Relaxed structures from a DFT study of these cases:
- an N dangling bond (backed by three Ga) with O in place of the N near the interface of SiO2 on the polar faces of Al0.25Ga0.75N
- an N dangling bond (backed by three Ga) near the interface of SiO2 on the polar faces of Al0.25Ga0.75N

They can include metastable forms and reference structures, such as a clean host or a free molecule. Learned potentials proposed many of the starting structures, and made any amorphous part.

A periodic cell (Al20Ga59H5N74O74Si33), relaxed in r2SCAN:
265
Lattice="11.4786 0 0 -0.4415 11.4701 0 0.8757 -0.6175 24.9292" pbc="T T T"
N 8.488 7.164 0.489
N 2.296 8.831 0.452
N 4.618 11.068 0.587
N 9.401 4.146 0.686
N 6.221 4.883 0.743
N 3.301 5.689 0.707
N 0.16 6.435 0.704
N 5.416 7.93 0.688
N 1.045 3.375 0.84
N 10.751 9.556 0.839
N 7.777 10.319 0.833
N 1.859 0.408 0.887
N 10.362 1.129 0.924
N 7.204 1.893 0.855
O 4.123 2.69 1.101
Ga 10.289 7.703 1.231
Ga 4.088 9.299 1.221
Ga 3.732 0.853 1.274
Ga 11.156 4.688 1.335
Ga 8.023 5.395 1.25
Ga 1.922 7.019 1.263
Ga 7.217 8.508 1.304
Al 1.046 10.054 1.292
Ga 6.788 0.075 1.353
Ga 8.999 2.384 1.402
Ga 2.783 3.968 1.42
Al 5.014 6.171 1.376
Al 9.479 10.848 1.43
Al 0.577 1.649 1.468
Ga 5.9 3.161 1.476
N 8.03 5.446 3.238
N 10.271 7.717 3.21
N 4.103 9.222 3.221
N 1.096 9.976 3.205
N 6.772 0.084 3.3
N 3.72 0.844 3.267
N 0.618 1.643 3.327
N 8.968 2.4 3.345
N 11.166 4.686 3.28
N 5.002 6.216 3.275
N 1.971 7.009 3.251
N 7.157 8.481 3.254
N 9.441 10.791 3.304
N 5.91 3.203 3.396
N 2.797 4.001 3.355
Ga 1.947 0.325 3.873
Ga 10.317 1.12 3.931
Ga 4.117 2.648 3.913
Ga 1.026 3.435 3.949
Ga 9.387 4.206 3.92
Al 6.315 4.971 3.916
Al 3.259 5.746 3.908
Ga 0.161 6.478 3.871
Ga 8.511 7.218 3.89
Al 5.422 7.986 3.865
Al 2.379 8.756 3.882
Ga 10.777 9.498 3.864
Ga 7.658 10.27 3.916
Ga 4.566 11.02 3.912
Ga 7.203 1.872 3.964
N 1.936 0.339 5.82
N 6.322 4.972 5.813
N 3.231 5.757 5.81
N 0.184 6.451 5.847
N 8.521 7.245 5.845
N 5.413 8.027 5.778
N 2.402 8.737 5.809
N 10.772 9.512 5.812
N 10.315 1.111 5.865
N 7.188 1.838 5.9
N 4.112 2.649 5.866
N 0.992 3.445 5.878
N 9.44 4.214 5.869
N 7.621 10.308 5.873
N 4.596 11.008 5.881
Ga 2.782 3.956 6.45
Al 1.925 6.983 6.422
Ga 9.429 10.779 6.45
Al 6.762 0.087 6.482
Ga 3.698 0.844 6.472
Ga 0.614 1.622 6.47
Ga 8.977 2.398 6.456
Ga 5.891 3.185 6.482
Al 11.181 4.697 6.453
Ga 8.077 5.462 6.515
Ga 5.009 6.247 6.502
Ga 10.301 7.742 6.458
Ga 7.174 8.505 6.497
Al 4.139 9.255 6.451
Ga 1.055 10.031 6.454
N 11.183 4.67 8.338
N 1.929 6.963 8.324
N 6.761 0.107 8.379
N 3.672 0.888 8.43
N 0.649 1.578 8.415
N 8.976 2.386 8.376
N 5.864 3.228 8.44
N 2.811 3.919 8.388
N 10.277 7.772 8.406
N 4.178 9.232 8.367
N 1.067 10.095 8.422
N 9.438 10.768 8.387
N 8.035 5.445 8.469
N 5.06 6.247 8.499
N 7.133 8.482 8.464
Al 4.116 2.677 8.942
Ga 0.118 6.465 8.944
Ga 2.381 8.76 8.921
Al 1.957 0.371 9.045
Ga 10.309 1.104 8.974
Ga 7.207 1.91 9.024
Ga 1.032 3.392 9.035
Ga 9.416 4.167 9.02
Ga 3.274 5.685 9.033
Ga 7.658 10.283 9.005
Ga 4.561 11.044 9.027
Al 6.32 4.951 9.134
Ga 8.515 7.242 9.106
Ga 10.777 9.538 9.075
Al 5.422 8.009 9.155
N 4.086 2.729 10.78
N 10.301 1.121 10.879
N 9.434 4.105 10.932
N 0.154 6.491 10.868
N 2.361 8.689 10.862
N 7.694 10.292 10.925
N 1.991 0.391 10.998
N 7.256 1.916 10.976
N 0.994 3.31 10.982
N 3.203 5.723 11.021
N 8.536 7.246 11.049
N 4.534 11.025 11.018
N 6.317 4.933 11.098
N 10.827 9.58 11.077
Al 1.875 6.954 11.194
N 5.344 8.08 11.15
Ga 6.794 0.115 11.527
Ga 3.805 1.002 11.505
Ga 11.2 4.674 11.521
Ga 9.433 10.834 11.54
Al 0.55 1.541 11.562
Al 9.021 2.37 11.559
Ga 5.821 3.084 11.582
Ga 1.177 10.054 11.569
Ga 2.749 3.892 11.659
Ga 8.163 5.409 11.665
Ga 10.331 7.741 11.745
Ga 7.219 8.542 11.694
Al 3.945 9.339 11.668
Ga 4.975 6.215 11.805
O 5.079 1.983 13.035
O 2.701 9.755 13.118
O 11.714 0.953 13.18
H 2.798 3.786 13.178
O 6.941 -0.067 13.298
O 9.31 2.133 13.253
O 11.401 5.141 13.26
H 10.54 7.858 13.258
O 8.706 5.263 13.379
O 7.524 8.915 13.466
O 4.984 6.026 13.633
O 9.087 11.038 13.745
Si 10.298 1.082 13.964
Si 7.5 10.411 14.052
Si 10.096 5.24 14.189
Si 5.217 2.282 14.645
O 3.285 7.7 14.623
Si 3.019 9.284 14.693
O 6.398 3.421 14.764
O 4.403 10.049 14.95
Si 4.146 6.359 14.97
O 3.744 2.727 15.147
O 10.166 4.001 15.22
O 10.113 6.553 15.177
O 3.001 5.237 15.272
O 10.633 1.459 15.498
O 5.625 1.031 15.57
O 6.928 10.485 15.577
O 1.165 3.237 15.69
Si 2.699 3.748 15.838
O 1.893 9.548 15.824
O 7.768 5.592 15.893
Si 5.385 10.934 15.882
Si 11.077 2.954 16.013
Si 7.135 4.077 16.063
O 5.056 6.594 16.334
Si 8.963 6.671 16.289
O 8.651 8.27 16.522
O 8.144 3.009 16.74
O 10.931 9.668 16.66
O 5.932 4.275 17.138
Si 0.979 9.399 17.172
O 2.985 3.761 17.409
Si 9.482 9.395 17.36
O 4.899 10.613 17.382
O 10.633 3.067 17.579
O 8.619 10.745 17.645
Si 5.595 5.771 17.662
O 9.479 6.182 17.747
O 1.077 7.935 17.913
Si 9.077 2.969 18.078
O 1.459 10.539 18.245
O 6.926 6.286 18.488
O 4.393 5.637 18.724
Si 3.141 4.603 18.76
Si 5.391 -0.44 18.945
O 8.896 1.593 18.883
Si 8.435 5.784 18.924
O 9.886 8.907 18.858
Si 8.491 0.042 18.98
O 1.834 5.536 18.97
O 8.583 4.17 19.066
O 6.921 -0.067 19.209
O 4.519 0.909 19.196
Si 1.39 7.062 19.273
Si 1.706 -0.369 19.771
O 3.41 3.443 19.842
O 4.473 9.728 19.809
O 2.11 1.182 19.984
O 2.617 7.813 20.007
Si 3.589 1.866 20.141
Si 9.974 9.838 20.195
O 11.209 10.867 20.185
O 8.909 6.501 20.288
O 11.586 6.881 20.271
O 8.682 10.786 20.286
Si 3.283 9.102 20.721
O 2.162 10.264 20.82
Si 10.197 7.121 21.058
O 10.067 8.714 21.332
O 4.283 1.911 21.597
O 5.694 -0.227 22.16
O 3.653 8.634 22.238
O 10.11 6.448 22.563
Si 5.223 1.212 22.696
O 5.361 4.197 23.185
O 6.151 8.639 23.161
O 11.489 4.271 23.29
O 2.755 4.709 23.329
O 1.547 7.328 23.255
O 6.492 1.943 23.388
O 10.197 1.916 23.376
O 8.784 4.12 23.4
O 7.395 6.253 23.395
O 8.205 -0.573 23.544
O 1.55 0.874 23.491
Ga 6.015 10.378 23.527
O 4.678 6.608 23.551
O 8.745 8.317 23.566
Si 2.711 8.38 23.552
O 10.34 10.346 23.613
Ga 7.012 3.713 23.724
Ga 1.193 5.578 23.675
Si 8.957 6.728 23.673
O 2.056 9.883 23.668
Si 10.21 3.461 23.797
Si 4.212 5.063 23.827
Si 6.149 7.237 23.838
Ga 11.281 0.591 23.87
O 4.131 0.738 23.879
Si 8.865 9.849 23.987
Si 2.723 -0.037 24.059
H 1.942 2.743 24.743
H 11.576 9.028 24.747
H 8.04 1.247 24.757

A periodic cell (Al20Ga59H5N74O74Si33, charge +2), relaxed in r2SCAN:
265
Lattice="11.4786 0 0 -0.4415 11.4701 0 0.8757 -0.6175 24.9292" pbc="T T T"
N 2.308 8.818 0.446
N 8.498 7.152 0.486
N 4.629 11.058 0.589
N 9.413 4.135 0.69
N 6.234 4.875 0.742
N 3.314 5.676 0.706
N 0.171 6.423 0.701
N 5.425 7.919 0.684
N 1.056 3.365 0.843
N 10.761 9.541 0.842
N 7.786 10.306 0.838
N 1.875 0.399 0.886
N 10.373 1.115 0.928
N 7.216 1.883 0.857
O 4.131 2.675 1.087
Ga 10.299 7.689 1.224
Ga 4.098 9.286 1.216
Ga 3.743 0.839 1.276
Ga 11.168 4.677 1.331
Ga 8.038 5.387 1.25
Ga 1.931 7.009 1.258
Ga 7.227 8.495 1.298
Al 1.057 10.042 1.283
Ga 6.801 0.062 1.353
Ga 9.012 2.372 1.4
Ga 2.793 3.955 1.418
Al 5.024 6.163 1.375
Al 9.49 10.833 1.426
Al 0.59 1.637 1.463
Ga 5.908 3.149 1.467
N 8.041 5.435 3.243
N 10.281 7.706 3.211
N 4.114 9.213 3.221
N 1.106 9.967 3.203
N 6.782 0.073 3.304
N 3.73 0.834 3.27
N 0.628 1.632 3.328
N 11.178 4.677 3.283
N 5.013 6.206 3.276
N 1.982 6.999 3.251
N 7.168 8.47 3.255
N 9.45 10.78 3.307
N 8.979 2.39 3.35
N 5.919 3.192 3.391
N 2.809 3.989 3.356
Ga 1.958 0.312 3.868
Ga 10.329 1.106 3.928
Ga 4.128 2.637 3.91
Ga 1.039 3.423 3.945
Ga 9.4 4.195 3.917
Al 6.324 4.96 3.912
Al 3.269 5.737 3.905
Ga 0.174 6.47 3.866
Ga 8.523 7.209 3.886
Al 5.431 7.976 3.862
Al 2.39 8.747 3.878
Ga 10.79 9.485 3.857
Ga 7.67 10.256 3.911
Ga 4.576 11.007 3.91
Ga 7.213 1.861 3.959
N 1.942 0.334 5.822
N 6.33 4.964 5.815
N 3.238 5.751 5.812
N 8.53 7.238 5.85
N 5.42 8.02 5.78
N 2.408 8.733 5.812
N 10.78 9.507 5.814
N 10.322 1.103 5.868
N 7.195 1.831 5.901
N 4.12 2.642 5.868
N 1.001 3.438 5.881
N 9.449 4.207 5.873
N 0.192 6.448 5.851
N 7.63 10.3 5.876
N 4.602 11.002 5.883
Ga 2.793 3.951 6.443
Al 11.191 4.694 6.448
Al 1.934 6.979 6.419
Al 4.146 9.25 6.45
Ga 9.436 10.77 6.448
Al 6.768 0.078 6.478
Ga 3.706 0.837 6.468
Ga 0.623 1.615 6.467
Ga 8.983 2.39 6.452
Ga 5.899 3.178 6.477
Ga 8.083 5.454 6.507
Ga 5.016 6.241 6.497
Ga 10.31 7.737 6.453
Ga 7.179 8.497 6.492
Ga 1.063 10.025 6.453
N 11.19 4.672 8.342
N 1.933 6.962 8.331
N 6.768 0.101 8.382
N 3.678 0.886 8.431
N 0.653 1.576 8.417
N 8.982 2.381 8.377
N 5.869 3.222 8.44
N 2.815 3.918 8.389
N 10.283 7.776 8.415
N 4.184 9.229 8.37
N 1.071 10.094 8.427
N 9.445 10.765 8.392
N 8.041 5.443 8.469
N 5.065 6.244 8.5
N 7.139 8.479 8.468
Al 4.123 2.67 8.938
Ga 0.13 6.465 8.937
Ga 2.387 8.763 8.927
Ga 10.318 1.098 8.978
Ga 7.212 1.903 9.022
Ga 1.041 3.385 9.025
Ga 9.423 4.163 9.013
Ga 3.28 5.684 9.029
Ga 7.667 10.28 9.01
Ga 4.563 11.04 9.028
Al 1.966 0.368 9.053
Al 6.321 4.946 9.129
Ga 8.521 7.238 9.097
Ga 10.792 9.541 9.086
Al 5.423 8.005 9.156
N 4.079 2.739 10.782
N 10.299 1.121 10.882
N 9.442 4.105 10.928
N 0.146 6.509 10.873
N 2.364 8.695 10.865
N 7.699 10.292 10.929
N 1.996 0.401 11.005
N 7.255 1.917 10.974
N 0.984 3.317 10.979
N 3.201 5.725 11.023
N 8.532 7.252 11.05
N 4.533 11.028 11.017
N 6.318 4.931 11.095
N 10.834 9.594 11.106
Al 1.879 6.966 11.201
N 5.345 8.081 11.154
Ga 6.787 0.116 11.527
Ga 3.808 1.008 11.529
Ga 11.2 4.682 11.518
Al 0.551 1.54 11.568
Al 9.015 2.369 11.569
Ga 5.822 3.085 11.588
Ga 2.75 3.902 11.636
Ga 1.199 10.07 11.616
Ga 9.426 10.841 11.583
Ga 8.146 5.412 11.659
Ga 10.323 7.751 11.724
Ga 7.207 8.55 11.704
Al 3.945 9.346 11.672
Ga 4.975 6.221 11.813
O 5.069 1.968 13.02
O 2.665 9.788 13.11
O 11.709 0.945 13.179
H 2.728 3.784 13.169
O 6.943 -0.061 13.294
O 9.319 2.146 13.257
O 11.402 5.152 13.253
H 10.463 7.875 13.264
O 8.718 5.237 13.359
O 7.529 8.926 13.466
O 4.989 6.009 13.628
O 9.083 11.047 13.74
Si 10.3 1.092 13.974
Si 7.494 10.42 14.065
Si 10.104 5.237 14.194
O 3.285 7.708 14.548
Si 5.206 2.283 14.636
O 6.396 3.413 14.738
Si 3.006 9.289 14.682
O 4.398 10.051 14.911
Si 4.133 6.369 14.954
O 3.729 2.753 15.102
O 10.097 6.575 15.141
O 10.176 4.016 15.231
O 2.979 5.252 15.24
O 10.635 1.471 15.503
O 5.593 1.03 15.563
O 6.909 10.495 15.579
O 1.163 3.247 15.693
Si 2.695 3.765 15.83
O 7.763 5.602 15.84
O 1.897 9.533 15.824
Si 5.357 10.931 15.875
Si 11.082 2.961 16.032
Si 7.126 4.086 16.038
O 5.028 6.615 16.32
Si 8.941 6.687 16.27
O 8.646 8.284 16.495
O 10.935 9.657 16.645
O 8.141 3.028 16.719
O 5.919 4.299 17.099
Si 0.979 9.389 17.174
Si 9.485 9.401 17.348
O 3.008 3.78 17.391
O 4.854 10.595 17.363
O 10.621 3.078 17.586
Si 5.584 5.788 17.645
O 8.631 10.757 17.62
O 9.467 6.182 17.715
O 1.08 7.926 17.908
Si 9.058 2.978 18.072
O 1.454 10.529 18.245
O 6.925 6.304 18.449
O 4.398 5.644 18.721
Si 3.146 4.609 18.754
O 9.876 8.906 18.844
Si 5.376 -0.445 18.924
O 8.871 1.599 18.866
Si 8.427 5.793 18.904
Si 8.483 0.044 18.954
O 1.835 5.534 18.968
O 8.561 4.181 19.051
O 6.911 -0.079 19.159
O 4.51 0.908 19.176
Si 1.389 7.059 19.272
Si 1.693 -0.374 19.768
O 3.41 3.44 19.827
O 4.468 9.737 19.814
O 2.096 1.18 19.968
O 2.613 7.812 20.014
Si 3.573 1.861 20.113
Si 9.957 9.837 20.183
O 11.198 10.86 20.184
O 8.905 6.505 20.268
O 11.582 6.886 20.265
O 8.667 10.789 20.265
Si 3.274 9.105 20.717
O 2.156 10.27 20.824
Si 10.19 7.123 21.044
O 10.042 8.714 21.325
O 4.262 1.891 21.579
O 5.779 -0.198 22.145
O 3.656 8.656 22.243
O 10.113 6.444 22.551
Si 5.207 1.213 22.672
O 5.373 4.179 23.178
O 1.564 7.304 23.244
O 6.143 8.63 23.16
O 11.505 4.25 23.29
O 2.763 4.677 23.334
O 10.191 1.898 23.391
O 6.46 1.976 23.372
O 8.809 4.12 23.394
O 7.401 6.23 23.395
O 1.558 0.871 23.501
O 4.697 6.578 23.532
Si 2.709 8.373 23.547
Ga 6.025 10.365 23.539
O 8.212 -0.58 23.554
O 8.73 8.303 23.572
O 10.349 10.328 23.624
Ga 7.044 3.757 23.721
Ga 1.203 5.56 23.664
Si 8.968 6.714 23.666
O 2.028 9.861 23.683
O 4.147 0.679 23.845
Si 10.227 3.445 23.797
Si 4.214 5.046 23.831
Si 6.159 7.224 23.833
Ga 11.288 0.575 23.863
Si 8.872 9.833 23.989
Si 2.721 -0.058 24.055
H 1.953 2.733 24.745
H 11.584 9.015 24.749
H 8.072 1.231 24.76

A periodic cell (Al20Ga59H5N74O74Si33, charge +1, net moment 1 μB), relaxed in r2SCAN:
265
Lattice="11.4786 0 0 -0.4415 11.4701 0 0.8757 -0.6175 24.9292" pbc="T T T"
N 2.3 8.827 0.446
N 8.491 7.163 0.488
N 4.621 11.066 0.589
N 9.405 4.145 0.685
N 6.227 4.884 0.739
N 3.307 5.684 0.705
N 0.164 6.432 0.7
N 5.418 7.928 0.684
N 1.048 3.373 0.841
N 10.752 9.553 0.841
N 7.78 10.317 0.835
N 1.866 0.407 0.884
N 10.365 1.125 0.924
N 7.207 1.892 0.854
O 4.124 2.683 1.079
Ga 10.293 7.7 1.23
Ga 4.09 9.295 1.221
Ga 3.734 0.847 1.284
Ga 11.16 4.686 1.336
Ga 8.032 5.395 1.255
Ga 1.923 7.017 1.262
Ga 7.221 8.506 1.304
Al 1.048 10.051 1.289
Ga 6.794 0.073 1.357
Ga 9.004 2.382 1.403
Ga 2.786 3.962 1.421
Al 5.017 6.171 1.377
Al 9.482 10.845 1.433
Al 0.58 1.646 1.468
Ga 5.9 3.158 1.47
N 8.034 5.443 3.24
N 1.975 7.007 3.249
N 10.275 7.714 3.21
N 4.107 9.22 3.22
N 1.1 9.974 3.203
N 6.775 0.082 3.303
N 3.724 0.842 3.269
N 0.622 1.64 3.327
N 8.972 2.399 3.347
N 11.171 4.683 3.282
N 5.006 6.214 3.275
N 7.161 8.479 3.255
N 9.444 10.789 3.308
N 5.912 3.201 3.39
N 2.803 3.997 3.354
Ga 1.95 0.322 3.873
Ga 10.32 1.117 3.932
Ga 4.121 2.645 3.916
Ga 1.03 3.431 3.948
Ga 9.392 4.204 3.921
Al 6.318 4.968 3.915
Al 3.262 5.744 3.907
Ga 0.166 6.476 3.87
Ga 8.516 7.217 3.89
Al 5.426 7.984 3.864
Al 2.383 8.754 3.881
Ga 10.781 9.495 3.863
Ga 7.662 10.267 3.917
Ga 4.57 11.017 3.914
Ga 7.206 1.871 3.963
N 1.939 0.338 5.822
N 6.326 4.97 5.813
N 3.234 5.755 5.81
N 0.188 6.45 5.849
N 8.525 7.244 5.848
N 5.417 8.024 5.779
N 2.406 8.736 5.81
N 10.776 9.511 5.814
N 10.318 1.11 5.869
N 7.191 1.836 5.901
N 4.116 2.647 5.868
N 0.996 3.442 5.88
N 9.444 4.212 5.872
N 7.625 10.306 5.876
N 4.6 11.006 5.883
Ga 2.786 3.954 6.448
Al 1.93 6.982 6.421
Al 6.766 0.085 6.481
Ga 3.702 0.841 6.472
Ga 0.618 1.619 6.47
Ga 8.98 2.396 6.455
Ga 5.895 3.183 6.481
Al 11.185 4.697 6.452
Ga 8.08 5.46 6.511
Ga 5.012 6.245 6.499
Ga 10.306 7.741 6.457
Ga 7.177 8.504 6.495
Al 4.143 9.254 6.45
Ga 1.059 10.029 6.454
Ga 9.433 10.777 6.45
N 11.186 4.67 8.342
N 1.933 6.962 8.327
N 6.765 0.105 8.382
N 3.676 0.886 8.432
N 0.653 1.576 8.417
N 8.98 2.385 8.38
N 5.868 3.225 8.441
N 2.814 3.918 8.389
N 10.281 7.774 8.411
N 4.182 9.231 8.368
N 1.071 10.095 8.425
N 9.443 10.767 8.391
N 8.038 5.444 8.47
N 5.064 6.245 8.499
N 7.137 8.48 8.466
Al 4.12 2.673 8.941
Ga 0.126 6.465 8.941
Ga 2.385 8.762 8.922
Al 1.963 0.369 9.05
Ga 10.315 1.102 8.977
Ga 7.209 1.907 9.024
Ga 1.038 3.388 9.031
Ga 9.419 4.167 9.016
Ga 3.278 5.683 9.03
Ga 7.663 10.282 9.007
Ga 4.563 11.043 9.028
Al 6.321 4.948 9.13
Ga 8.52 7.241 9.101
Ga 10.786 9.54 9.08
Al 5.424 8.007 9.154
N 4.086 2.731 10.781
N 10.302 1.12 10.883
N 9.443 4.102 10.936
N 0.155 6.497 10.87
N 2.365 8.691 10.862
N 7.699 10.29 10.927
N 1.996 0.395 11.003
N 7.257 1.915 10.978
N 0.992 3.311 10.98
N 3.206 5.722 11.021
N 8.539 7.246 11.05
N 4.535 11.025 11.018
N 6.32 4.93 11.097
N 10.834 9.586 11.09
Al 1.882 6.959 11.193
N 5.346 8.079 11.151
Ga 6.792 0.113 11.528
Ga 3.808 1.004 11.518
Ga 11.209 4.678 11.518
Al 0.553 1.539 11.568
Al 9.018 2.364 11.57
Ga 5.821 3.081 11.585
Ga 1.19 10.06 11.593
Ga 9.433 10.835 11.559
Ga 2.753 3.895 11.653
Ga 8.151 5.416 11.658
Ga 10.334 7.746 11.737
Ga 7.214 8.545 11.698
Al 3.947 9.341 11.668
Ga 4.974 6.218 11.808
O 5.073 1.971 13.03
O 2.681 9.766 13.113
O 11.715 0.947 13.183
H 2.772 3.783 13.176
O 6.945 -0.07 13.297
O 9.317 2.135 13.26
O 11.402 5.14 13.258
H 10.515 7.86 13.26
O 8.718 5.225 13.365
O 7.529 8.913 13.466
O 4.992 6.018 13.63
O 9.088 11.037 13.746
Si 10.302 1.08 13.972
Si 7.5 10.408 14.057
Si 10.108 5.229 14.199
Si 5.212 2.273 14.643
O 3.282 7.698 14.588
Si 3.009 9.281 14.685
O 6.397 3.409 14.753
O 4.398 10.043 14.929
Si 4.141 6.36 14.961
O 3.74 2.729 15.136
O 10.175 4.003 15.232
O 10.096 6.56 15.154
O 2.996 5.237 15.255
O 10.636 1.458 15.504
O 5.614 1.022 15.567
O 6.919 10.478 15.577
O 1.167 3.235 15.693
Si 2.7 3.751 15.835
O 1.89 9.536 15.821
O 7.763 5.589 15.859
Si 5.372 10.923 15.876
Si 11.084 2.949 16.027
Si 7.129 4.074 16.053
O 5.044 6.601 16.326
Si 8.947 6.673 16.279
O 8.643 8.27 16.509
O 8.144 3.015 16.734
O 10.927 9.658 16.652
O 5.926 4.283 17.122
Si 0.974 9.391 17.17
O 2.994 3.771 17.402
Si 9.477 9.393 17.353
O 4.875 10.594 17.371
O 10.631 3.065 17.587
O 8.618 10.745 17.632
Si 5.59 5.776 17.653
O 9.471 6.174 17.728
O 1.076 7.93 17.911
Si 9.071 2.969 18.078
O 1.451 10.532 18.241
O 6.927 6.29 18.468
O 4.396 5.641 18.723
Si 3.142 4.609 18.756
Si 5.378 -0.44 18.929
O 8.887 1.591 18.877
Si 8.432 5.784 18.915
O 9.874 8.901 18.851
Si 8.482 0.041 18.965
O 1.835 5.539 18.971
O 8.575 4.171 19.062
O 6.909 -0.063 19.18
O 4.504 0.91 19.173
Si 1.388 7.063 19.274
Si 1.689 -0.371 19.763
O 3.406 3.444 19.834
O 4.467 9.743 19.819
O 2.09 1.184 19.961
O 2.611 7.818 20.013
Si 3.569 1.863 20.112
Si 9.957 9.834 20.187
O 11.194 10.863 20.177
O 8.908 6.499 20.279
O 11.583 6.884 20.27
O 8.663 10.781 20.274
Si 3.272 9.111 20.721
O 2.152 10.275 20.82
Si 10.192 7.121 21.052
O 10.051 8.713 21.328
O 4.256 1.889 21.576
O 5.774 -0.195 22.148
O 3.65 8.662 22.245
O 10.11 6.45 22.56
Si 5.2 1.215 22.673
O 5.366 4.185 23.178
O 1.558 7.312 23.242
O 6.139 8.637 23.158
O 11.498 4.261 23.284
O 2.758 4.689 23.331
O 10.191 1.909 23.381
O 6.454 1.983 23.367
O 8.801 4.123 23.386
O 7.397 6.241 23.396
O 1.551 0.877 23.495
O 4.692 6.585 23.532
Si 2.701 8.381 23.55
Ga 6.019 10.371 23.547
O 8.205 -0.572 23.551
O 8.728 8.315 23.568
O 10.341 10.34 23.612
Ga 7.037 3.766 23.725
Ga 1.197 5.568 23.67
Si 8.962 6.728 23.672
O 2.022 9.871 23.677
O 4.138 0.687 23.844
Si 10.22 3.454 23.795
Si 4.209 5.053 23.832
Si 6.153 7.233 23.836
Ga 11.281 0.585 23.869
Si 8.867 9.846 23.989
Si 2.712 -0.05 24.056
H 1.944 2.741 24.744
H 11.575 9.028 24.749
H 8.063 1.24 24.757
